Relaxed surfaces of Sr3Ta4O13 (P21)

Miller indices refer to the conventional cell with roughly a = 7.8 Å, b = 5.6 Å, c = 24.8 Å, beta = 94.5°. A slab's termination, or an adsorbate's site, needn't be the most stable one. Unless it was free, the lattice is the bulk crystal's, which may come from another functional.

A (001) slab (52 O, 12 Sr and 16 Ta atoms), relaxed in r2SCAN+rVV10:
80
Lattice="5.6273 0 0 0 7.8144 0 0 0 38.0775" pbc="T T F"
O 0.971 0.164 7.787
O 0.971 3.753 7.787
Sr 2.21 5.866 7.849
O 3.792 4.089 8.144
O 3.792 7.643 8.145
Sr 2.495 1.958 8.637
Ta 5.335 3.928 9.095
Ta 5.336 7.804 9.096
O 5.096 1.959 9.407
O 0.113 5.866 9.442
O 1.413 0.321 10.593
O 1.413 3.598 10.593
O 4.253 4.013 10.994
O 4.253 7.72 10.994
Sr 5.476 1.957 11.897
Ta 2.639 0.02 12.016
Ta 2.639 3.902 12.014
O 2.358 5.867 12.002
Sr 5.467 5.865 12.065
O 2.922 1.961 12.288
O 0.989 0.156 13.255
O 0.988 3.767 13.254
O 3.822 4.278 13.719
O 3.82 7.459 13.719
O 5.012 1.959 14.73
O 0.177 5.869 14.736
Ta 5.423 0.007 14.769
Ta 5.416 3.877 14.764
Sr 2.633 5.883 15.667
O 1.294 0.251 16.082
O 1.297 3.687 16.078
O 4.422 4.147 16.517
O 4.416 7.61 16.52
Sr 3.051 1.979 16.774
O 0.767 5.886 17.716
Ta 0.269 0.11 17.85
Ta 0.314 4.065 17.832
O 5.49 1.965 17.876
O 2.044 0.382 18.672
O 2.023 3.536 18.677
O 4.837 4.278 19.4
O 4.857 7.432 19.405
Ta 3.128 3.75 20.246
O 2.676 5.849 20.202
Ta 3.082 7.704 20.228
O 3.581 1.928 20.361
Sr 0.238 5.836 21.303
O 1.603 0.204 21.558
O 1.609 3.667 21.561
O 4.111 4.127 21.999
O 4.108 7.564 21.996
Sr 5.447 1.932 22.411
O 2.991 1.946 23.342
Ta 2.603 3.937 23.313
O 2.198 5.855 23.348
Ta 2.61 7.807 23.308
O 1.006 0.355 24.358
O 1.008 3.536 24.359
O 3.801 4.048 24.823
O 3.803 7.659 24.823
O 0.108 5.854 25.79
Sr 2.654 1.949 26.012
O 5.171 1.947 26.075
Ta 5.453 3.912 26.064
Ta 5.453 7.794 26.062
Sr 2.663 5.857 26.18
O 1.439 0.094 27.083
O 1.439 3.802 27.084
O 4.226 4.217 27.485
O 4.226 7.493 27.485
O 2.927 1.949 28.635
O 2.282 5.855 28.67
Ta 2.522 0.011 28.982
Ta 2.522 3.887 28.983
Sr 5.309 5.856 29.441
O 0.978 0.172 29.932
O 0.979 3.726 29.933
Sr 5.024 1.949 30.229
O 3.785 4.061 30.29
O 3.784 7.65 30.29

A (11-3) slab (156 O, 36 Sr and 48 Ta atoms), relaxed in r2SCAN+rVV10 with the first 114 atoms held:
240
Lattice="9.6297 0 0 -1.8373 27.6321 0 0 0 29.6618" pbc="T T F"
O 0.455 8.224 11.894
Ta 1.168 6.309 12.025
O 1.612 12.821 11.967
O 7.105 17.668 11.964
Sr 6.265 13.033 12.128
Sr 1.581 19.941 12.124
Ta 3.183 0.262 12.192
O 2.178 4.672 12.235
O 2.154 17.423 12.225
O 4.065 19.978 12.221
O -0.822 20.354 12.217
O 5.095 7.955 12.321
Ta 4.737 9.952 12.39
Sr 4.657 17.527 12.377
Sr -0.267 24.995 12.424
O 4.4 25.272 12.523
Sr 7.658 7.794 12.58
O 4.123 11.764 12.641
Ta 7.834 21.857 12.682
Sr -0.044 1.589 12.829
O 2.506 2.052 12.805
O 7.131 2.551 12.829
O 5.011 0.599 12.924
O -0.54 11.432 12.958
O 6.669 23.674 13.029
O 1.945 24.069 13.011
O 6.528 10.341 13.077
Ta 3.055 13.447 13.181
O -0.359 16.34 13.247
Ta 6.175 4.262 13.288
O 2.532 7.151 13.388
Ta 6.138 25.446 13.45
O -0.087 6.153 13.541
O 6.711 15.218 13.52
O 5.739 27.493 13.743
Sr 1.443 9.672 13.803
O 2.021 14.936 13.806
O -0.423 22.77 13.81
O 0.771 27.03 13.824
O 4.748 5.504 13.861
Ta 1.423 16.995 13.87
Sr 7.99 18.713 14.038
O 2.11 21.373 13.976
Ta 4.273 7.365 14.062
O 6.998 21.053 14.118
Ta 6.326 1.287 14.198
O 4.005 9.388 14.174
Sr -0.196 13.913 14.238
O 0.821 18.706 14.213
Sr 4.553 21.355 14.233
O 7.89 25.876 14.28
Ta 7.871 10.983 14.408
O 5.641 18.429 14.438
O 7.046 12.731 14.508
O 4.463 13.828 14.514
Sr 2.9 25.877 14.538
O 5.294 2.964 14.598
O 0.313 3.467 14.628
O 7.389 4.809 14.616
O 8.631 9.109 14.584
O 2.052 12.283 14.623
Sr 2.881 3.776 14.658
Ta 1.356 22.857 14.712
O 6.243 7.717 14.845
O 3.171 17.223 14.807
O 5.296 25.139 15.145
Ta 6.199 14.494 15.196
Ta -0.295 5.283 15.257
O 0.541 0.711 15.404
O 3.101 23.511 15.437
O 0.641 24.835 15.388
O 7.719 1.93 15.532
Ta -0.301 26.476 15.511
O 5.529 0.366 15.695
O -0.396 11.668 15.685
O 0.716 16.359 15.837
O 1.448 5.648 15.916
Ta 4.619 18.064 15.9
O 3.707 7.38 15.955
O 6.797 10.297 15.962
O 7.954 14.895 16.035
O 5.347 16.022 15.971
O 3.816 19.741 16.032
Ta 7.51 8.383 16.094
Sr 2.976 15.107 16.196
Sr 7.923 22.014 16.193
Ta -0.105 2.335 16.26
O 8.519 6.745 16.303
O -1.134 19.496 16.293
O 0.776 22.052 16.289
O 5.519 22.428 16.285
O 1.807 10.029 16.39
Sr 1.368 19.6 16.445
Ta 1.449 12.025 16.459
Sr 6.074 27.069 16.493
Sr 4.369 9.868 16.648
O 1.112 27.345 16.592
O 0.834 13.837 16.71
Ta 4.545 23.931 16.751
Sr 6.297 3.662 16.898
O 8.847 4.125 16.873
O 3.843 4.624 16.898
O 1.722 2.672 16.993
O 5.801 13.506 17.026
O 3.239 12.415 17.146
O 3.381 25.747 17.098
O -1.344 26.143 17.08
Ta -0.234 15.52 17.249
O 5.983 18.414 17.316
Ta 2.887 6.335 17.357
O 8.873 9.225 17.456
Ta 2.85 27.519 17.518
O 6.254 8.226 17.61
O 3.422 17.291 17.589
O 2.324 19.694 7.288
O 5.488 16.317 7.928
O 0.35 3.453 8
Sr 0.597 11.032 8.045
Sr 4.182 18.355 8.021
O 8.14 10.054 8.053
O 0.771 22.371 8.131
O 8.308 6.203 8.169
O 5.488 11.808 8.296
O 6.191 8.718 8.501
Sr 1.284 5.513 8.597
Ta 8.047 8.003 8.615
Ta 1.498 20.691 8.562
O 0.52 0.598 8.701
O 7.714 22.931 8.67
O 0.305 8.311 8.874
O 2.514 9.873 8.958
O 3.648 14.217 9.031
Ta 6.57 10.665 9.1
O 6.274 26.123 9.155
Ta -0.054 2.294 9.334
O 5.967 5.425 9.303
Ta 4.945 15.466 9.432
O 0.253 19.702 9.431
Ta -0.351 23.487 9.374
O 0.673 12.978 9.511
O 5.341 19.823 9.492
O 3.113 4.312 9.604
O -0.727 25.313 9.602
O 7.857 3.373 9.756
O 2.776 20.792 9.949
Ta 7.601 5.229 9.997
Sr 4.73 7.273 9.971
Sr 3.379 11.995 9.971
O 3.881 16.874 10.028
Ta 7.635 26.924 10.022
Sr 7.708 19.324 10.242
O 7.571 7.506 10.301
Ta 1.576 8.962 10.338
O 7.662 11.781 10.292
O 1.56 23.766 10.312
Sr 6.264 24.017 10.333
O -0.509 16.453 10.443
O 2.293 7.107 10.453
O 0.426 10.536 10.521
Sr 1.748 15.383 10.547
O 8.523 0.936 10.62
O 3.719 1.467 10.615
O 5.346 10.22 10.561
Sr 6.165 1.646 10.748
O 1.086 2.759 10.679
O -0.037 5.642 10.696
O 6.431 15.198 10.662
Ta 4.591 20.981 10.755
O 4.135 22.911 10.932
Ta 3.089 3.268 11.1
Ta -0.129 12.327 11.083
O -0.928 22.957 11.114
O 6.385 21.422 11.356
O 2.168 26.218 11.359
O -0.356 27.424 11.421
Ta 2.852 24.456 11.467
O 2.903 9.634 11.622
O 7.056 25.937 11.696
O 4.841 3.656 11.841
O 8.649 13.959 11.799
O 3.92 14.33 11.768
Ta 7.973 15.987 11.757
O 7.057 5.337 11.867
O 4.344 1.974 17.645
O 1.413 7.551 17.842
Ta 7.766 18.889 17.843
O 5.957 24.821 17.773
O 9.055 1.514 17.932
Ta 0.966 9.443 18.008
Sr 7.969 12.222 18
O 8.235 17.016 17.959
Sr 1.238 24.202 17.986
Sr 4.681 20.893 18.13
O 3.572 23.12 18.101
O 6.493 0.478 18.207
O 0.729 11.376 18.233
O -1.181 23.305 18.204
Ta 3.03 3.216 18.26
O 1.305 15.856 18.438
Ta 4.669 13.032 18.451
O 8.53 14.4 18.532
Sr -0.373 5.791 18.582
Sr 1.498 0.138 18.736
O 6.755 5.483 18.65
O 4.104 6.909 18.651
O -0.062 19.179 18.717
O 2.09 5.051 18.791
O 3.739 14.64 18.752
O 2.489 20.258 18.785
O 7.095 20.4 18.77
O 4.577 11.036 18.866
Sr 6.484 15.598 19.003
Ta 7.618 24.883 18.981
Ta 3.032 16.544 19.224
O 2.127 27.307 19.203
Ta 6.311 7.241 19.333
Ta 7.727 0.901 19.523
O 4.577 3.933 19.476
O -0.281 25.468 19.458
O 6.992 26.996 19.503
O 2.162 9.373 19.605
O 6.055 13.149 19.623
O 2.445 2.266 19.75
O 7.541 2.972 19.721
O 8.013 7.614 19.757
Ta 1.317 19.471 19.925
O 4.64 16.735 20.066
Ta 3.895 9.911 20.243
Sr -1.358 21.93 20.24
Ta 6.164 4.164 20.399
O 5.129 8.499 20.448
O 2.058 17.785 20.401
O 7.077 23.95 20.437
Sr 3.432 5.945 20.665
O 6.703 0.635 20.979
Sr 4.427 1.269 20.979
O 5.838 5.992 20.953
O 0.606 20.669 21.088
O 3.712 10.78 21.731
O 5.564 3.303 21.862

A (013) slab (156 O, 36 Sr and 48 Ta atoms), relaxed in r2SCAN+rVV10 with the first 89 atoms held:
240
Lattice="7.8144 0 0 -1.9737 29.8518 0 0 0 29.2391" pbc="T T F"
O 0.096 15.379 12.35
O 3.797 15.404 12.341
O 1.668 25.331 12.254
O 6.127 25.285 12.257
Sr 1.977 2.78 12.483
Sr 1.949 19.183 12.593
O 0.383 4.919 12.723
O 3.535 4.932 12.709
Sr 5.837 8.103 12.721
Sr 1.951 13.795 12.73
Sr 5.879 18.758 12.678
Sr 5.861 13.937 12.83
O 2.1 21.744 12.907
O 5.665 21.871 12.914
O -0.014 29.839 12.943
Sr 1.929 9.262 13.008
O -0.16 12.171 13.017
O 4.054 12.159 13.011
Ta 1.899 29.638 13.298
Ta 5.846 29.632 13.302
O -1.814 27.708 13.436
O 1.787 27.718 13.445
O 4.148 1.79 13.465
O 7.609 1.793 13.461
O 0.176 17.944 13.633
O 3.894 29.392 13.598
O 3.741 17.996 13.748
O 3.895 25.914 13.868
O 0.205 7.546 13.994
O 3.666 7.544 13.998
O 5.858 16.204 13.973
O 5.848 5.82 14.11
Ta 5.862 25.741 14.078
Ta 1.926 25.759 14.084
Ta 3.89 16.24 14.314
Ta 0.011 16.269 14.326
O 1.947 15.795 14.432
Ta -0.111 5.611 14.461
Ta 3.749 5.598 14.508
O -0.012 25.819 14.466
Ta 1.95 21.849 14.748
Ta 5.83 21.827 14.726
O -0.017 22.18 14.66
O 1.946 12.414 14.846
O 4.173 14.13 14.808
O 2.044 23.991 14.818
O 5.744 23.992 14.844
O 1.928 5.437 14.946
O -0.286 14.144 14.852
O 5.968 19.976 14.89
O 1.806 20.025 14.989
O 1.966 2.307 15.113
O 0.347 10.195 15.098
O 3.543 10.196 15.101
Ta -0.021 12.28 15.083
Ta 3.915 12.269 15.068
O 5.853 11.89 15.15
O 3.894 21.899 15.206
O 0.25 0.019 15.283
O 3.688 0.015 15.285
Ta 0.111 2.055 15.435
O 4.279 3.935 15.437
Ta 4.066 2.016 15.464
O 7.432 3.926 15.454
O 5.855 8.68 15.492
O 5.887 1.665 15.771
Ta -0.006 8.42 15.815
Ta 3.941 8.422 15.807
Sr 3.892 19.211 16.024
O 2.298 26.475 16.03
O 5.494 26.479 16.029
O 1.946 8.23 16.145
O 4.035 16.673 16.103
O -0.127 16.783 16.113
Sr 3.911 28.765 16.146
O -0.25 6.486 16.306
O 4.126 6.485 16.31
Sr -0.021 24.063 16.362
Sr -0.038 19.285 16.451
Sr 3.89 24.208 16.459
O 1.668 22.148 16.895
O 6.127 22.103 16.898
O 0.096 12.197 16.991
O 3.797 12.221 16.982
Sr 0.003 29.45 17.124
Sr 1.949 16.001 17.235
O 3.535 1.749 17.35
O 0.383 1.736 17.364
Sr 5.837 4.92 17.362
O 0.034 18.378 7.799
O 3.877 18.446 7.761
Sr 1.983 22.387 7.955
O 5.726 24.498 8.004
O 2.055 24.805 8.025
Sr 1.948 6.245 8.109
O 0.307 7.954 8.096
O 3.584 7.956 8.091
Sr 1.965 17.037 8.109
Sr 5.869 17.057 8.12
O 1.96 3.022 8.242
Sr 5.88 21.94 8.21
O 0.155 0.876 8.526
O 3.746 0.884 8.54
Sr 5.852 11.406 8.544
O 3.77 15.131 8.459
O 0.114 15.174 8.476
O 0.205 21.135 8.623
O 5.866 2.698 8.701
Ta 0.076 2.778 8.837
Ta 3.873 2.785 8.837
Sr 1.93 13.464 8.771
O -0.083 4.758 8.89
O 3.995 4.768 8.879
O 3.737 21.233 8.898
O 5.867 19.541 9.245
O 3.881 29.073 9.193
O 0.196 10.722 9.281
O 3.695 10.721 9.279
Ta 0.028 19.425 9.444
O 5.853 9.028 9.474
Ta 3.897 19.387 9.466
Ta 5.806 29.117 9.629
Ta 0.041 8.806 9.672
Ta 3.851 8.805 9.668
O 1.957 18.985 9.696
Ta 5.849 24.934 9.731
Ta 1.982 29.14 9.651
Ta 1.925 25.048 9.789
O -0.016 29.058 9.791
O -0.039 25.368 9.913
O 5.769 27.252 9.947
O 2.006 27.274 10.037
O 1.947 8.534 10.237
O 4.262 17.329 10.167
O -0.375 17.363 10.249
O 1.814 23.255 10.218
O 3.91 25.163 10.238
O 5.973 23.171 10.277
Ta -0.052 15.539 10.404
Ta 3.95 15.504 10.38
O 1.948 15.559 10.35
O 0.324 13.284 10.539
O 3.559 13.287 10.541
O 5.855 15.016 10.459
O 1.96 5.311 10.564
O 0.244 2.855 10.658
O 3.699 2.871 10.657
Ta -0.032 5.253 10.802
Ta 3.964 5.254 10.792
O -0.387 7.029 10.778
O 4.3 7.034 10.77
O 5.849 11.754 10.877
O 5.868 4.698 11.095
Ta 3.89 11.527 11.248
Ta -0.007 11.534 11.253
O 4.021 19.848 11.326
O -0.088 20.013 11.292
O 2.338 29.839 11.347
O 5.454 29.79 11.34
Sr 3.879 22.288 11.369
O 1.943 11.313 11.544
O -0.217 9.605 11.667
O 4.098 9.603 11.667
Sr -0.036 27.057 11.664
Sr 3.914 27.06 11.73
Sr 5.875 2.26 11.759
Sr -0.025 22.423 11.833
Sr 1.928 6.03 17.439
Sr 1.959 10.751 17.478
Sr 5.844 10.878 17.487
Sr 5.88 15.85 17.466
O 2.047 18.406 17.61
O -0.012 26.838 17.648
O -0.236 8.893 17.674
O 4.111 8.915 17.674
O 5.727 18.405 17.652
Ta 5.873 26.397 17.946
Ta 1.905 26.401 17.955
O 6.071 24.597 18.148
O 2.223 28.647 18.062
O 5.639 28.637 18.06
O 1.719 24.603 18.16
O 3.893 26.306 18.178
O 0.166 4.627 18.486
O 3.703 4.627 18.491
O 3.899 23.02 18.5
O 0.031 14.722 18.625
O 3.86 14.78 18.565
O 5.854 2.729 18.754
Ta 1.954 22.399 18.805
Ta 5.832 22.391 18.801
O 1.959 12.692 19.032
O 5.839 12.699 19.014
O 5.416 20.649 19.131
O 2.379 20.652 19.104
O -0.011 22.381 19.082
Ta -0.078 2.47 19.195
Ta 3.794 2.489 19.211
O 1.941 8.693 19.215
Ta 0.019 12.996 19.302
Ta 3.875 13.07 19.31
O -0.018 19.071 19.344
O 1.926 2.561 19.356
Ta 1.922 18.638 19.521
Ta 5.848 18.626 19.537
Ta -0.022 8.947 19.571
Ta 3.904 8.963 19.58
O 5.848 8.981 19.651
O 0.108 10.779 19.674
O 3.78 10.79 19.715
O 3.888 18.459 19.842
O 5.847 5.578 19.852
O 5.995 16.743 19.909
O 1.779 16.768 19.877
O 5.891 26.836 19.937
O 1.847 26.855 19.928
Ta 5.847 28.745 19.89
Ta 2.085 28.756 19.898
O -0.024 28.929 19.979
O 7.599 0.849 20.079
O 4.041 0.859 20.078
Ta -0.005 5.363 20.205
Ta 3.91 5.379 20.207
O 1.941 5.514 20.266
Sr 3.908 24.646 20.385
O 3.903 28.666 20.487
O -0.016 7.296 20.604
O 3.893 7.308 20.614
O 2.277 22.91 20.648
O 5.524 22.912 20.648
Sr 3.872 16.063 20.683
O -0.182 3.62 20.868
O 4.052 3.638 20.876
Sr -0.002 15.794 20.928
O -0.002 13.463 21.032
O 3.889 13.664 20.999
Sr 3.89 20.765 21.147
Sr -0.027 20.879 21.146
O 1.825 19.406 21.34
O 5.951 19.401 21.361

A (113) slab (156 O, 36 Sr and 48 Ta atoms), relaxed in r2SCAN+rVV10 with the first 97 atoms held:
240
Lattice="9.6297 0 0 -1.366 28.753 0 0 0 28.5493" pbc="T T F"
O -0.427 19.622 11.896
Sr 0.395 15.027 12.028
O 4.523 19.973 11.966
Ta -1.089 23.936 11.993
O 4.636 25.571 12.041
Ta 4.745 8.031 12.148
Sr 2.075 19.548 12.065
O 7.705 22.292 12.069
O 4.902 1.552 12.22
O -0.339 25.937 12.171
O 2.817 22.581 12.265
O 2.256 27.061 12.339
Ta 8.471 18 12.403
Sr 5.259 22.354 12.386
Sr 6.895 26.843 12.476
O 2.477 2.891 12.604
O 3.364 11.285 12.749
O 5.812 12.512 12.71
O 2.766 15.702 12.686
O 8.991 5.8 12.806
Ta 6.707 1.148 12.949
O 6.714 7.552 12.861
Ta 6.814 14.351 12.936
O 7.764 15.993 12.901
O 7.125 3.132 13.047
Ta 3.358 4.689 13.015
O 1.176 12.845 13.029
O 0.59 17.324 13.091
O 4.766 28.058 13.078
O 4.178 6.431 13.161
Sr 0.064 3.269 13.326
O 0.284 23.46 13.363
O 0.104 28.372 13.428
Ta 5.209 10.817 13.461
Ta 3.694 26.333 13.499
O 8.535 0.704 13.622
O 7.376 24.601 13.718
O 9.102 8.508 13.904
O 4.476 9.004 13.925
Sr 3.564 13.7 13.89
O 3.059 18.275 13.92
Sr 5.409 18.765 13.95
Ta 2.063 22.741 13.914
Sr 1.914 9.47 13.97
O 8.223 13.42 13.964
O 7.869 18.612 14.036
Sr -1 21.038 13.981
O 2.652 24.825 14.045
Ta 7.981 6.843 14.086
O 1.483 20.976 14.064
O 4.572 3.851 14.18
O 6.999 10.439 14.154
Sr 3.48 1.308 14.412
O 1.931 4.859 14.372
Ta 2.038 16.841 14.383
O 6.226 21.178 14.381
O 5.781 14.607 14.531
Sr 0.44 25.813 14.521
O 0.841 14.998 14.619
O 6.03 1.573 14.793
O 6.726 5.474 14.753
O 5.107 25.875 14.808
Ta 6.517 3.557 14.922
Ta 0.329 13.193 14.89
O 3.808 22.471 14.853
O 7.687 26.981 14.888
Ta -1.146 28.739 14.88
O -0.069 11.117 15.018
O 2.699 27.41 15.027
O 4.594 11.561 15.132
O 1.026 1.816 15.229
Ta 8.343 9.648 15.403
O 3.401 15.824 15.427
Ta 6.845 25.18 15.445
O -0.285 6.131 15.52
O 8.261 3.19 15.58
Sr 4.841 7.157 15.639
O 2.278 7.462 15.639
O 7.268 7.966 15.641
O 2.084 12.692 15.673
O 5.914 17.263 15.806
Sr 6.736 12.668 15.938
O 1.235 17.614 15.876
Ta 5.252 21.577 15.903
Sr 8.416 17.189 15.975
O 4.416 19.933 15.979
O 1.348 23.212 15.951
Ta 1.456 5.672 16.058
O 6.003 23.579 16.081
O 0.247 27.946 16.13
O -0.472 20.222 16.175
O -1.032 24.702 16.249
Ta 5.182 15.641 16.313
Sr 1.971 19.995 16.296
Sr 3.607 24.484 16.386
O 8.818 0.533 16.514
O -0.523 13.343 16.596
O 3.14 20.539 7.24
O 1.174 17.835 7.819
O 8.71 11.981 7.878
O 6.189 10.659 8.15
O 7.91 28.314 8.118
Sr 4.85 22.205 8.197
O 6.007 24.282 8.193
Ta 2.111 19.529 8.311
O 8.449 3.509 8.355
O 5.749 5.522 8.405
O 7.481 8.353 8.425
Ta 7.932 10.329 8.479
Sr 1.91 0.324 8.573
O -0.468 15.023 8.606
O 2.5 7.969 8.927
O 6.73 13.706 8.987
Ta 0.544 16.494 9.03
O 0.829 20.559 9.01
O 0.131 9.679 9.106
Ta 6.651 6.854 9.228
O 0.817 5.376 9.306
O 2.316 3.023 9.428
Ta 0.285 3.435 9.386
Sr 3.299 5.679 9.397
O 5.971 20.164 9.401
O 3.803 25.825 9.388
Ta 8.416 13.079 9.462
O 4.76 1.757 9.597
O 0.115 1.542 9.684
Ta 7.171 28.687 9.726
O 3.196 19.192 9.797
Ta 5.46 25.038 9.766
Sr 6.852 15.897 9.927
O 1.131 27.035 9.866
Ta 1.687 9.09 10.046
O 2.699 10.824 10.025
Sr 5.125 11.722 10.036
O 1.981 15.941 10.008
O 6.024 27.139 9.972
Sr 8.482 21.282 10.079
O 7.772 11.317 10.159
O 4.583 17.041 10.163
O 4.606 23.337 10.216
Sr 6.692 3.499 10.261
O 7.866 6.032 10.309
O 5.243 7.324 10.389
O 0.612 12.969 10.357
O -0.539 17.163 10.367
Ta 5.121 18.98 10.519
Sr 3.753 28.092 10.482
O -0.006 23.412 10.57
Sr 2.26 24.572 10.729
Ta 3.534 2.336 10.877
O 3.33 13.649 10.867
O 2.59 0.624 10.98
O 7.283 1 10.99
O 9.213 3.892 11.046
O 0.376 7.846 10.998
O 7.061 24.738 10.986
O -1.269 28.067 10.99
Ta 0.232 5.979 11.077
Ta 3.657 15.455 11.086
O 4.297 4.178 11.239
O 7.911 14.033 11.201
O 6.686 18.233 11.422
Ta 1.845 11.885 11.475
Ta 0.551 27.575 11.548
O 3.017 8.48 11.594
O 1.956 5.568 11.71
O 5.591 9.811 11.706
O 0.835 10.39 11.798
O 5.383 15.147 11.763
Sr 8.152 9.544 11.944
O 2.572 10.152 16.424
O 3.496 5.27 16.679
O 0.092 8.953 16.661
O 4.406 13.64 16.688
O 3.877 0.886 16.791
O 5.744 3.445 16.778
Ta 1.994 27.552 16.827
O 7.453 10.41 16.862
Ta 3.572 11.874 16.913
Ta -0.036 2.373 17.04
O 6.914 15.023 16.962
O 1.555 25.735 16.972
O 0.964 4.087 17.106
O 6.632 21.203 17.305
Ta 1.884 8.61 17.379
O 6.425 25.981 17.373
Sr 6.483 1.123 17.453
O 3.927 27.395 17.517
O 4.077 22.225 17.621
Ta 0.456 24.021 17.615
Sr 1.994 14.772 17.68
O 3.764 8.01 17.777
Ta 8.403 20.542 17.762
Ta 4.71 4.647 17.88
O 5.944 6.094 17.913
O 1.211 6.677 17.889
O 4.917 10.982 17.91
O -0.243 16.011 17.87
O 4.388 16.262 17.858
Sr 5.257 18.49 17.924
Sr 8.145 7.681 18.034
O -0.639 22.428 18.074
O 8.265 2.602 18.236
Sr 0.201 11.461 18.155
O 1.233 1.619 18.342
O 7.721 18.865 18.318
Sr -1.111 27.549 18.324
O 2.564 12.319 18.415
Ta 3.256 1.307 18.504
O 7.333 12.607 18.537
Ta 8.283 14.464 18.508
O 3.059 19.211 18.548
Sr 6.97 23.647 18.541
O 3.47 3.263 18.608
Ta 5.151 26.528 18.598
O 1.346 28.123 18.592
O 2.014 23.696 18.689
O 0.433 20.146 18.802
O -0.573 25.094 18.756
O 6.185 8.628 19.022
O 1.669 9.468 18.968
Ta 6.712 10.799 18.999
O 4.462 24.829 19.1
O 0.221 13.737 19.174
Sr 1.741 4.826 19.316
Ta 4.712 7.508 19.278
Ta 3.748 22.835 19.339
O 4.776 1.043 19.42
O 8.344 10.015 19.373
O 4.069 5.601 19.544
O 6.199 27.657 19.524
Sr -0.577 17.349 19.809
Ta 1.963 19.868 19.832
O 7.649 15.482 19.88
O 5.395 22.583 20.046
Sr 3.499 10.723 20.143
O 2.775 21.525 20.388
O 5.806 11.064 20.538
O 3.869 8.326 20.62
O 1.425 18.556 20.934
